Relaxed structures from a DFT study of these cases:
- Hf(NO3)4 adsorbed on a full inhibitor layer of (dimethylamino)trimethylsilane (bound by SiMe3(NMe2) + H* → SiC3H9* + C2H7N; 2.8 per nm²) on amorphous SiO2 with 4.1 OH per nm²
- the reaction O-[C3H9Si]* + Hf(NO3)4 → O-Hf(NO3)3* + [C3H9Si]NO3 at a full inhibitor layer of (dimethylamino)trimethylsilane (bound by SiMe3(NMe2) + H* → SiC3H9* + C2H7N; 2.8 per nm²) on amorphous SiO2 with 4.1 OH per nm²
- the reaction O-H* + Hf(NO3)4 → O-Hf(NO3)3* + HNO3 at a full inhibitor layer of (dimethylamino)trimethylsilane (bound by SiMe3(NMe2) + H* → SiC3H9* + C2H7N; 2.8 per nm²) on amorphous SiO2 with 4.1 OH per nm²
- Hf(NO3)4 adsorbed on a full inhibitor layer of (dimethylamino)trimethylsilane (bound by SiMe3(NMe2) + H* → SiC3H9* + C2H7N; 2.8 per nm²), less one molecule per cell, on amorphous SiO2 with 4.1 OH per nm²
- the reaction O-H* + Hf(NO3)4 → O-Hf(NO3)3* + HNO3 at a full inhibitor layer of (dimethylamino)trimethylsilane (bound by SiMe3(NMe2) + H* → SiC3H9* + C2H7N; 2.8 per nm²), less one molecule per cell, on amorphous SiO2 with 4.1 OH per nm²
- the reaction O-[C3H9Si]* + Hf(NO3)4 → O-Hf(NO3)3* + [C3H9Si]NO3 at a full inhibitor layer of (dimethylamino)trimethylsilane (bound by SiMe3(NMe2) + H* → SiC3H9* + C2H7N; 2.8 per nm²), less one molecule per cell, on amorphous SiO2 with 4.1 OH per nm²

They can include metastable forms and reference structures, such as a clean host or a free molecule. Learned potentials proposed many of the starting structures, and made any amorphous part.

A slab (C12H44HfN4O72Si33), relaxed in r2SCAN+rVV10 with the first 34 atoms held:
166
Lattice="12.0481 0 0 -0.1842 12.0409 0 0 0 30" pbc="T T F"
H 6.495 8.504 6
H 1.397 2.37 6.221
H 5.891 4.253 6.189
H 11.44 11.547 6.236
O 0.269 11.591 6.618
O 0.771 2.226 6.933
O 8.161 3.645 7.092
H 10.633 4.226 7.212
Si 6.606 3.958 7.436
Si 6.571 8.685 7.449
Si 0.771 0.764 7.654
O 7.192 10.182 7.744
H 2.94 4.14 7.884
Si 9.444 3.98 8.027
O 5.941 2.668 8.148
O 7.549 7.546 8.092
O 5.076 8.57 8.086
O 2.237 0.405 8.21
O 6.488 5.182 8.481
O 9.145 0.083 8.704
O 11.695 0.874 8.784
O 9.067 5.368 8.81
O 3.884 10.753 8.875
O 9.703 2.679 8.951
Si 7.654 6.183 8.968
Si 7.948 10.878 9.001
Si 3.326 0.06 9.346
Si 10.2 1.178 9.301
Si 4.285 9.267 9.312
O 8.806 9.659 9.647
O 2.968 8.441 9.835
O 6.863 11.426 10.101
O 5.329 9.28 10.562
O 2.308 11.819 10.685
Si 3.005 4.301 9.327
O 3.006 5.896 9.461
O 4.468 1.165 9.662
Si 5.351 2.521 9.653
O 4.371 3.748 9.987
O 1.796 3.591 10.141
O 7.303 6.45 10.519
Si 2.84 7.021 10.578
O 6.543 2.649 10.745
O 10.332 1.101 10.909
Si 9.212 9.498 11.218
O 1.395 6.768 11.281
O 10.683 10.043 11.544
O 11.747 3.26 11.559
O 4.133 7.03 11.578
O 9.042 3.196 11.737
Si 1.314 3.309 11.665
O 9.019 7.977 11.701
Si 7.11 11.492 11.717
Si 10.447 2.377 11.918
Si 7.688 7.084 11.941
Si 4.98 8.391 11.907
Si 7.597 2.482 11.955
Si 2.001 0.287 12.133
O 7.892 0.897 12.068
O 8.196 10.382 12.097
O 1.992 1.922 12.208
O 0.307 11.859 12.391
O 6.42 7.963 12.518
O 1.731 4.565 12.634
Si 1.175 6.099 12.757
O 5.906 11.238 12.773
O 4.019 9.252 12.865
Si 11.379 10.67 12.866
O 8.01 5.982 13.061
O 2.74 11.594 13.251
O 10.669 1.894 13.433
O 7.045 2.914 13.416
O 11.738 6.047 13.415
O 0.213 9.434 13.438
O 1.931 7.2 13.69
Si 3.375 10.265 13.945
O 10.321 11.359 13.911
Si 1.147 8.477 14.365
Si 5.914 11.368 14.414
Si 10.163 0.814 14.523
H 4.233 3.446 14.53
Si 8.337 6.224 14.644
H 1.477 2.115 14.701
H 5.062 5.001 14.685
H 6.689 7.718 14.738
O 6.031 0.897 14.774
O 8.607 1.193 14.815
Si 7.205 2.001 14.762
O 9.735 7.046 14.763
Si 11.254 6.53 14.917
O 2.342 9.43 14.867
O 4.528 10.742 14.954
O 7.126 10.615 15.145
C 4.499 4.24 15.233
H 1.027 11.363 15.242
O 7.127 7.08 15.313
O 8.611 4.871 15.443
O 0.127 7.795 15.417
H 3.569 4.701 15.574
C 1.271 2.448 15.722
H 0.697 3.374 15.652
H 7.921 4.241 15.72
O 10.897 0.997 15.934
O 6.93 2.957 16.04
O 11.426 5.352 15.99
H 2.234 2.671 16.182
H 9.348 8.814 16.267
C 0.998 11.525 16.318
H 9.964 10.459 16.415
Si 0.357 1.103 16.622
Si 5.486 3.588 16.668
O 3.353 7.193 16.707
H 2.03 11.499 16.675
C 9.25 9.742 16.827
Si 7.537 10.434 16.764
H 0.46 10.686 16.766
H 4.33 1.399 16.951
H 6.187 8.355 17.115
H 8.472 0.708 17.333
H 10.082 2.988 17.33
H 6.535 5.733 17.342
H 5.26 9.831 17.434
H 6.73 0.526 17.592
C 4.585 2.247 17.59
Si 11.193 5.206 17.633
C 6.237 9.351 17.556
C 7.695 0.021 17.669
N 3.043 7.764 17.695
C 5.993 4.93 17.845
O 2.014 8.545 17.793
H 1.321 4.013 17.92
H 8.965 4.23 17.88
H 9.516 6.995 17.93
H 9.536 9.552 17.865
H 3.657 2.65 18.007
C 9.978 3.844 17.998
H 11.15 7.658 18.051
H 1.476 5.747 18.176
H 5.105 5.375 18.3
C 10.522 6.803 18.312
H 5.179 1.878 18.428
C 0.836 4.882 18.362
C 0.192 1.327 18.462
H 6.436 9.235 18.626
H 6.615 4.534 18.651
H 7.683 11.861 18.731
H 11.496 0.623 18.843
H 11.961 2.324 18.792
O 3.691 7.674 18.819
H 1.155 1.077 18.92
H 10.083 3.491 19.027
O 3.248 10.889 19.084
H 0.781 4.732 19.443
H 10.459 6.749 19.402
O 0.465 10.026 19.431
Hf 2.365 9.049 19.875
N 4.234 10.889 19.933
O 5.078 11.716 19.965
O 1.017 7.415 20.403
N 0.312 10.5 20.625
O 4.182 9.877 20.737
O 11.41 11.109 20.98
N 1.764 6.983 21.376
O 1.324 10.225 21.394
O 2.822 7.707 21.535
O 1.5 6.035 22.034

A slab (C12H44HfN4O72Si33), relaxed in r2SCAN+rVV10 with the first 34 atoms held:
166
Lattice="12.0481 0 0 -0.1842 12.0409 0 0 0 30" pbc="T T F"
H 6.495 8.504 6
H 1.397 2.37 6.221
H 5.891 4.253 6.189
H 11.44 11.547 6.236
O 0.269 11.591 6.618
O 0.771 2.226 6.933
O 8.161 3.645 7.092
H 10.633 4.226 7.212
Si 6.606 3.958 7.436
Si 6.571 8.685 7.449
Si 0.771 0.764 7.654
O 7.192 10.182 7.744
H 2.94 4.14 7.884
Si 9.444 3.98 8.027
O 5.941 2.668 8.148
O 7.549 7.546 8.092
O 5.076 8.57 8.086
O 2.237 0.405 8.21
O 6.488 5.182 8.481
O 9.145 0.083 8.704
O 11.695 0.874 8.784
O 9.067 5.368 8.81
O 3.884 10.753 8.875
O 9.703 2.679 8.951
Si 7.654 6.183 8.968
Si 7.948 10.878 9.001
Si 3.326 0.06 9.346
Si 10.2 1.178 9.301
Si 4.285 9.267 9.312
O 8.806 9.659 9.647
O 2.968 8.441 9.835
O 6.863 11.426 10.101
O 5.329 9.28 10.562
O 2.308 11.819 10.685
Si 3.007 4.297 9.328
O 3.022 5.894 9.452
O 4.472 1.162 9.662
Si 5.356 2.518 9.657
O 4.371 3.742 9.99
O 1.794 3.6 10.15
O 7.3 6.459 10.515
Si 2.855 7.017 10.569
O 6.546 2.647 10.754
O 10.334 1.101 10.909
Si 9.211 9.494 11.215
O 1.413 6.769 11.271
O 10.682 10.05 11.513
O 11.747 3.256 11.58
O 4.145 7.027 11.571
Si 1.316 3.313 11.675
O 9.021 7.975 11.706
Si 7.108 11.483 11.717
O 9.044 3.182 11.768
Si 10.452 2.363 11.936
Si 7.691 7.08 11.942
Si 4.981 8.392 11.911
Si 7.595 2.47 11.971
Si 2.004 0.292 12.132
O 7.889 0.886 12.071
O 8.195 10.375 12.097
O 1.992 1.925 12.214
O 0.315 11.848 12.391
O 6.421 7.957 12.525
O 1.74 4.57 12.641
Si 1.192 6.108 12.745
Si 11.384 10.655 12.84
O 5.9 11.224 12.769
O 4.005 9.234 12.878
O 8.018 5.957 13.038
O 2.76 11.6 13.235
O 10.686 1.856 13.443
O 7.037 2.883 13.437
O 11.74 6.079 13.359
O 0.199 9.399 13.393
O 1.945 7.208 13.691
Si 3.362 10.267 13.945
O 10.328 11.317 13.903
Si 1.137 8.479 14.349
Si 5.911 11.336 14.411
Si 10.175 0.769 14.525
Si 8.35 6.138 14.626
H 6.651 7.56 14.722
O 6.048 0.857 14.798
O 8.62 1.152 14.806
Si 7.221 1.963 14.776
H 4.102 3.097 14.821
H 4.818 4.715 14.827
O 9.739 6.97 14.772
Si 11.274 6.499 14.882
O 2.281 9.49 14.868
O 4.519 10.726 14.954
H 1.903 0.813 15.058
O 7.116 10.552 15.125
O 7.117 6.956 15.31
O 8.646 4.765 15.381
O 0.119 7.785 15.395
C 4.374 3.942 15.46
H 1.368 2.392 15.625
H 7.955 4.171 15.73
O 10.901 0.918 15.943
C 1.63 1.381 15.95
H 3.449 4.349 15.878
O 11.543 5.293 15.9
H -0.103 10.3 15.971
O 6.971 2.897 16.076
H 9.75 9.583 16.133
H 2.524 1.444 16.572
H 8.785 8.235 16.717
Si 7.465 10.301 16.745
Si 0.209 0.566 16.831
Si 5.545 3.438 16.813
H 5.769 8.509 16.924
C 9.003 9.289 16.87
C 0.21 10.762 16.906
O 3.319 7.176 17.1
H 1.242 10.468 17.097
H 8.788 0.403 17.301
H 4.681 1.155 17.289
H 6.435 5.702 17.3
H 10.114 3.089 17.432
H 7.046 0.548 17.544
C 6.021 9.396 17.511
H 1.433 3.546 17.595
Si 11.541 5.125 17.555
H 5.136 10.036 17.567
C 7.712 11.914 17.64
H 1.944 5.224 17.715
H 11.624 10.344 17.691
C 4.859 2.066 17.866
H 9.204 4.522 17.897
C 6.038 4.87 17.885
H 9.438 9.412 17.865
C 10.148 3.994 18.042
C 1.185 4.509 18.042
H -0.018 7.513 18.044
H 10.298 7.206 18.061
N 3.221 7.763 18.122
O 2.749 8.964 18.229
H 3.906 2.38 18.302
C 11.266 6.79 18.344
H 5.166 5.235 18.434
H 6.296 9.06 18.515
C 12.028 1.151 18.58
H 6.788 4.568 18.621
H 5.53 1.824 18.693
H 11.989 2.229 18.702
H 7.836 11.7 18.705
H 11.11 0.726 18.996
H 10.217 3.701 19.092
H 1.269 4.407 19.128
H 0.811 0.771 19.181
O 3.568 7.275 19.276
H 11.282 6.698 19.432
O 3.832 11.029 20.101
O 1.241 10.326 20.186
Hf 2.996 9.047 20.403
N 0.395 9.373 20.401
O 11.268 9.509 20.38
N 5.037 10.696 20.449
O 5.946 11.452 20.485
O 0.987 8.241 20.645
O 5.125 9.439 20.753
O 3.4 7.592 21.972
O 2.786 9.584 22.513
N 3.144 8.41 22.942
O 3.226 8.125 24.087

A slab (C12H44HfN4O72Si33), relaxed in r2SCAN+rVV10 with the first 34 atoms held:
166
Lattice="12.0481 0 0 -0.1842 12.0409 0 0 0 30" pbc="T T F"
H 6.495 8.504 6
H 1.397 2.37 6.221
H 5.891 4.253 6.189
H 11.44 11.547 6.236
O 0.269 11.591 6.618
O 0.771 2.226 6.933
O 8.161 3.645 7.092
H 10.633 4.226 7.212
Si 6.606 3.958 7.436
Si 6.571 8.685 7.449
Si 0.771 0.764 7.654
O 7.192 10.182 7.744
H 2.94 4.14 7.884
Si 9.444 3.98 8.027
O 5.941 2.668 8.148
O 7.549 7.546 8.092
O 5.076 8.57 8.086
O 2.237 0.405 8.21
O 6.488 5.182 8.481
O 9.145 0.083 8.704
O 11.695 0.874 8.784
O 9.067 5.368 8.81
O 3.884 10.753 8.875
O 9.703 2.679 8.951
Si 7.654 6.183 8.968
Si 7.948 10.878 9.001
Si 3.326 0.06 9.346
Si 10.2 1.178 9.301
Si 4.285 9.267 9.312
O 8.806 9.659 9.647
O 2.968 8.441 9.835
O 6.863 11.426 10.101
O 5.329 9.28 10.562
O 2.308 11.819 10.685
Si 3.006 4.302 9.326
O 3.01 5.897 9.459
O 4.468 1.164 9.662
Si 5.351 2.521 9.653
O 4.37 3.747 9.986
O 1.794 3.593 10.139
O 7.305 6.45 10.519
Si 2.841 7.02 10.577
O 6.544 2.65 10.745
O 10.333 1.102 10.909
Si 9.213 9.498 11.218
O 1.393 6.766 11.276
O 10.683 10.045 11.541
O 11.747 3.262 11.559
O 4.133 7.03 11.578
O 9.043 3.198 11.737
Si 1.315 3.311 11.663
O 9.02 7.978 11.701
Si 7.11 11.492 11.717
Si 10.447 2.378 11.918
Si 7.691 7.083 11.942
Si 4.982 8.39 11.907
Si 7.597 2.483 11.955
Si 2.002 0.288 12.133
O 7.893 0.898 12.066
O 8.197 10.383 12.096
O 1.995 1.924 12.205
O 0.307 11.861 12.388
O 6.422 7.961 12.518
O 1.734 4.566 12.632
Si 1.174 6.1 12.753
O 5.906 11.241 12.774
O 4.023 9.25 12.869
Si 11.379 10.672 12.863
O 8.016 5.979 13.059
O 2.742 11.594 13.249
O 10.67 1.895 13.434
O 7.045 2.915 13.416
O 11.739 6.047 13.413
O 0.212 9.437 13.435
O 1.93 7.204 13.683
Si 3.377 10.266 13.945
O 10.321 11.362 13.908
Si 1.147 8.479 14.361
Si 5.915 11.371 14.416
Si 10.161 0.815 14.523
H 4.246 3.438 14.526
Si 8.342 6.215 14.642
H 1.443 2.084 14.69
H 5.057 5.001 14.688
H 6.682 7.694 14.73
O 6.029 0.9 14.774
O 8.604 1.191 14.81
Si 7.204 2.003 14.762
O 9.739 7.037 14.768
Si 11.26 6.527 14.917
O 2.342 9.431 14.865
O 4.528 10.744 14.956
O 7.128 10.618 15.145
C 4.5 4.233 15.232
O 7.13 7.07 15.311
H 1.009 11.334 15.255
O 8.616 4.857 15.433
O 0.129 7.797 15.414
H 3.563 4.683 15.57
C 1.268 2.421 15.716
H 0.706 3.355 15.657
H 7.924 4.235 15.722
O 10.89 0.994 15.938
O 6.931 2.957 16.043
O 11.446 5.351 15.991
H 2.247 2.63 16.15
H 9.342 8.791 16.283
C 0.978 11.502 16.33
H 9.965 10.435 16.358
Si 0.349 1.087 16.627
O 3.338 7.193 16.646
Si 5.487 3.586 16.668
H 2.01 11.47 16.688
C 9.259 9.738 16.814
Si 7.549 10.436 16.761
H 0.433 10.67 16.782
H 4.321 1.4 16.953
H 6.2 8.362 17.111
H 6.51 5.743 17.338
H 8.523 0.691 17.353
H 10.083 3.014 17.378
H 5.273 9.835 17.445
H 6.772 0.554 17.566
C 4.582 2.248 17.591
Si 11.242 5.213 17.638
N 3.05 7.752 17.647
C 6.251 9.355 17.558
C 7.72 0.024 17.667
C 5.991 4.928 17.845
O 2.022 8.531 17.775
H 1.3 3.909 17.943
H 8.989 4.296 17.876
H 9.633 7.06 17.928
H 9.57 9.585 17.85
H 3.656 2.659 18.006
C 9.99 3.891 18.021
H 1.574 5.638 18.11
H 11.285 7.663 18.084
C 0.88 4.829 18.347
H 5.105 5.355 18.322
C 10.624 6.827 18.325
H 5.173 1.877 18.429
C 0.188 1.305 18.467
H 6.636 4.535 18.634
H 6.459 9.233 18.626
H 7.674 11.857 18.733
H 11.876 2.273 18.803
O 3.721 7.649 18.755
H 11.56 0.538 18.854
H 1.173 1.137 18.916
H 10.073 3.565 19.061
O 3.241 10.889 19.086
H 0.832 4.734 19.434
H 10.539 6.762 19.412
O 0.494 9.974 19.468
Hf 2.415 9.01 19.855
N 4.251 10.882 19.904
O 5.084 11.721 19.932
O 1.104 7.35 20.394
O 4.243 9.846 20.68
N 0.365 10.428 20.672
O 11.472 11.036 21.053
N 1.882 6.915 21.341
O 1.389 10.138 21.419
O 2.933 7.652 21.485
O 1.648 5.953 21.992

A slab (C12H44O60Si33), relaxed in r2SCAN+rVV10 with the first 34 atoms held:
149
Lattice="12.0481 0 0 -0.1842 12.0409 0 0 0 27.5" pbc="T T F"
H 6.495 8.504 6
H 1.397 2.37 6.221
H 5.891 4.253 6.189
H 11.44 11.547 6.235
O 0.269 11.591 6.618
O 0.771 2.226 6.933
O 8.161 3.645 7.092
H 10.633 4.226 7.212
Si 6.606 3.958 7.436
Si 6.571 8.685 7.449
Si 0.771 0.764 7.654
O 7.192 10.182 7.743
H 2.94 4.14 7.884
Si 9.444 3.98 8.027
O 5.941 2.668 8.148
O 7.549 7.546 8.092
O 5.076 8.57 8.086
O 2.237 0.405 8.21
O 6.488 5.182 8.481
O 9.145 0.083 8.704
O 11.695 0.874 8.784
O 9.067 5.368 8.81
O 3.884 10.753 8.875
O 9.703 2.679 8.951
Si 7.654 6.183 8.968
Si 7.948 10.878 9
Si 3.326 0.06 9.347
Si 10.2 1.178 9.301
Si 4.285 9.267 9.312
O 8.806 9.659 9.647
O 2.968 8.441 9.835
O 6.863 11.426 10.101
O 5.329 9.28 10.562
O 2.308 11.819 10.685
Si 3.005 4.3 9.327
O 3.005 5.895 9.463
O 4.468 1.165 9.662
Si 5.351 2.521 9.654
O 4.371 3.748 9.987
O 1.796 3.59 10.141
O 7.299 6.454 10.516
Si 2.841 7.021 10.579
O 6.542 2.649 10.749
O 10.332 1.102 10.909
Si 9.211 9.497 11.218
O 1.396 6.77 11.282
O 10.681 10.044 11.54
O 11.746 3.26 11.559
O 4.133 7.031 11.579
O 9.041 3.196 11.74
Si 1.314 3.308 11.665
O 9.019 7.976 11.699
Si 7.11 11.49 11.718
Si 10.446 2.377 11.919
Si 7.688 7.084 11.938
Si 4.98 8.392 11.909
Si 7.597 2.479 11.958
Si 2 0.287 12.133
O 7.893 0.895 12.067
O 8.196 10.381 12.097
O 1.994 1.923 12.209
O 0.302 11.864 12.38
O 6.42 7.961 12.519
O 1.731 4.565 12.634
Si 1.175 6.099 12.756
O 5.905 11.238 12.773
O 4.016 9.252 12.866
Si 11.381 10.673 12.859
O 8.017 5.973 13.046
O 2.729 11.589 13.255
O 10.671 1.895 13.433
O 7.047 2.904 13.422
O 11.738 6.052 13.413
O 0.222 9.438 13.424
O 1.931 7.197 13.694
Si 3.372 10.264 13.949
O 10.328 11.359 13.91
Si 1.146 8.48 14.356
Si 5.915 11.359 14.416
Si 10.172 0.813 14.525
H 4.213 3.506 14.6
Si 8.348 6.196 14.628
H 1.516 2.092 14.735
H 5.099 5.029 14.746
O 6.04 0.887 14.783
O 8.615 1.18 14.818
Si 7.213 1.99 14.767
O 9.732 7.041 14.757
H 6.689 7.678 14.766
Si 11.254 6.534 14.913
O 2.34 9.425 14.872
O 4.524 10.745 14.954
O 7.122 10.591 15.138
C 4.526 4.282 15.303
O 7.122 7.015 15.313
H 0.982 11.281 15.335
O 8.644 4.833 15.403
O 0.122 7.807 15.411
H 0.732 3.357 15.675
H 7.955 4.213 15.703
H 3.621 4.771 15.675
C 1.298 2.427 15.752
O 10.91 0.999 15.933
O 6.95 2.945 16.048
O 11.434 5.364 15.991
H 2.256 2.644 16.227
H 9.434 8.887 16.204
H 9.98 10.55 16.404
C 0.982 11.503 16.401
Si 0.356 1.1 16.65
Si 5.529 3.589 16.706
H 2.022 11.485 16.732
C 9.296 9.794 16.791
Si 7.551 10.404 16.753
H 0.452 10.691 16.906
H 4.348 1.415 16.975
H 6.382 8.238 17.148
H 8.405 0.7 17.357
H 10.105 3.008 17.358
H 6.654 5.688 17.396
H 5.319 9.618 17.455
H 6.664 0.462 17.555
C 4.615 2.252 17.624
Si 11.201 5.241 17.636
C 6.34 9.244 17.563
C 7.455 12.028 17.665
H 9.588 9.581 17.823
H 8.978 4.261 17.856
C 6.074 4.909 17.893
H 9.505 7.032 17.885
H 3.692 2.665 18.044
C 9.987 3.878 18.005
H 1.348 4.101 17.958
H 11.135 7.691 18.062
H 1.469 5.848 18.173
H 5.198 5.389 18.338
C 10.499 6.835 18.294
C 0.845 4.973 18.376
C 0.165 1.367 18.482
H 5.207 1.87 18.458
H 6.557 9.177 18.633
H 6.671 4.489 18.705
H 7.597 11.827 18.732
H 11.956 2.38 18.778
H 11.447 0.693 18.874
H 1.111 1.105 18.966
H 10.069 3.547 19.044
H 10.399 6.774 19.382
H 0.793 4.845 19.46

A slab (C12H44O60Si33), relaxed in r2SCAN+rVV10 with the first 34 atoms held:
149
Lattice="12.0481 0 0 -0.1842 12.0409 0 0 0 27.5" pbc="T T F"
H 6.495 8.504 6
H 1.397 2.37 6.221
H 5.891 4.253 6.189
H 11.44 11.547 6.235
O 0.269 11.591 6.618
O 0.771 2.226 6.933
O 8.161 3.645 7.092
H 10.633 4.226 7.212
Si 6.606 3.958 7.436
Si 6.571 8.685 7.449
Si 0.771 0.764 7.654
O 7.192 10.182 7.743
H 2.94 4.14 7.884
Si 9.444 3.98 8.027
O 5.941 2.668 8.148
O 7.549 7.546 8.092
O 5.076 8.57 8.086
O 2.237 0.405 8.21
O 6.488 5.182 8.481
O 9.145 0.083 8.704
O 11.695 0.874 8.784
O 9.067 5.368 8.81
O 3.884 10.753 8.875
O 9.703 2.679 8.951
Si 7.654 6.183 8.968
Si 7.948 10.878 9
Si 3.326 0.06 9.347
Si 10.2 1.178 9.301
Si 4.285 9.267 9.312
O 8.806 9.659 9.647
O 2.968 8.441 9.835
O 6.863 11.426 10.101
O 5.329 9.28 10.562
O 2.308 11.819 10.685
Si 3.016 4.308 9.335
O 3.005 5.9 9.491
O 4.471 1.166 9.665
Si 5.363 2.517 9.661
O 4.384 3.748 9.99
O 1.804 3.612 10.16
O 7.336 6.457 10.528
Si 2.842 7.033 10.603
O 6.565 2.636 10.76
O 10.341 1.075 10.902
Si 9.212 9.488 11.21
O 1.408 6.792 11.336
O 10.692 10.054 11.434
O 11.769 3.243 11.59
O 4.129 7.05 11.605
Si 1.34 3.332 11.689
O 9.04 7.976 11.731
Si 7.113 11.48 11.711
O 9.086 3.164 11.797
Si 10.495 2.317 11.926
Si 4.987 8.408 11.928
Si 7.617 2.449 11.975
Si 7.698 7.091 11.971
Si 2.008 0.32 12.125
O 7.929 0.872 12.072
O 8.188 10.363 12.088
O 2.031 1.952 12.22
O 0.296 11.921 12.334
O 6.426 7.962 12.516
O 1.746 4.586 12.665
Si 11.403 10.681 12.742
O 5.875 11.27 12.729
Si 1.203 6.125 12.816
O 4.007 9.274 12.881
O 8.036 5.97 13.065
O 0.316 9.468 13.226
O 2.74 11.644 13.25
O 10.706 1.82 13.434
O 7.101 2.882 13.446
O 11.782 6.049 13.512
H 9.487 3.844 13.647
O 1.938 7.246 13.756
O 10.29 11.274 13.778
Si 3.375 10.318 13.945
Si 1.138 8.579 14.297
Si 5.935 11.359 14.374
Si 10.205 0.694 14.49
H 4.286 3.035 14.451
O 9.421 4.23 14.526
Si 8.65 5.661 14.535
H 4.89 4.682 14.688
O 6.13 0.871 14.784
Si 7.295 1.988 14.814
O 8.69 1.158 14.877
O 9.743 6.8 14.943
O 2.28 9.558 14.875
O 4.534 10.791 14.945
Si 11.338 6.584 15.014
O 7.151 10.529 14.992
H 1.563 2.034 15.193
C 4.398 3.84 15.182
O 0.011 8.03 15.311
H 3.392 4.154 15.466
O 7.513 5.631 15.674
O 11.053 0.665 15.828
H 0.52 3.303 15.854
H 9.596 8.988 15.882
H 7.365 4.721 15.981
C 1.137 2.44 16.117
O 6.946 2.921 16.094
O 11.831 5.646 16.23
H 6.539 7.72 16.162
H 1.576 11.331 16.485
H 2.823 5.976 16.577
Si 7.447 10.002 16.553
H 1.973 2.789 16.723
Si 5.383 3.282 16.661
C 9.254 9.638 16.685
H 9.848 10.554 16.66
H 4.403 0.99 16.837
H 2.359 7.659 16.828
H 5.311 8.815 16.819
Si 0.132 1.111 16.941
C 6.364 8.527 16.875
C 2.313 6.658 17.261
C 0.999 11.672 17.346
H 7.683 0.261 17.519
C 4.622 1.816 17.514
H 5.824 5.6 17.493
Si 0.568 6.117 17.639
H 9.456 9.134 17.633
H 0.382 10.836 17.685
C 6.992 11.36 17.746
H 5.916 11.538 17.744
C 5.589 4.629 17.929
H 6.549 8.123 17.874
H 11.659 8.4 17.855
H 3.685 2.13 17.983
H 1.709 11.906 18.145
H 10.533 2.443 18.222
H 2.895 6.684 18.188
H 5.274 1.453 18.311
C 11.2 1.607 18.443
H 1.151 3.824 18.449
H 4.657 4.73 18.492
C 11.672 7.495 18.461
H 6.376 4.371 18.641
H 10.578 0.756 18.736
H 10.637 7.2 18.656
C 0.597 4.685 18.821
H 7.273 11.069 18.762
H 11.636 4.355 19.069
H 11.821 1.878 19.297
H 0.086 7.736 19.423
H 1.073 5.014 19.749
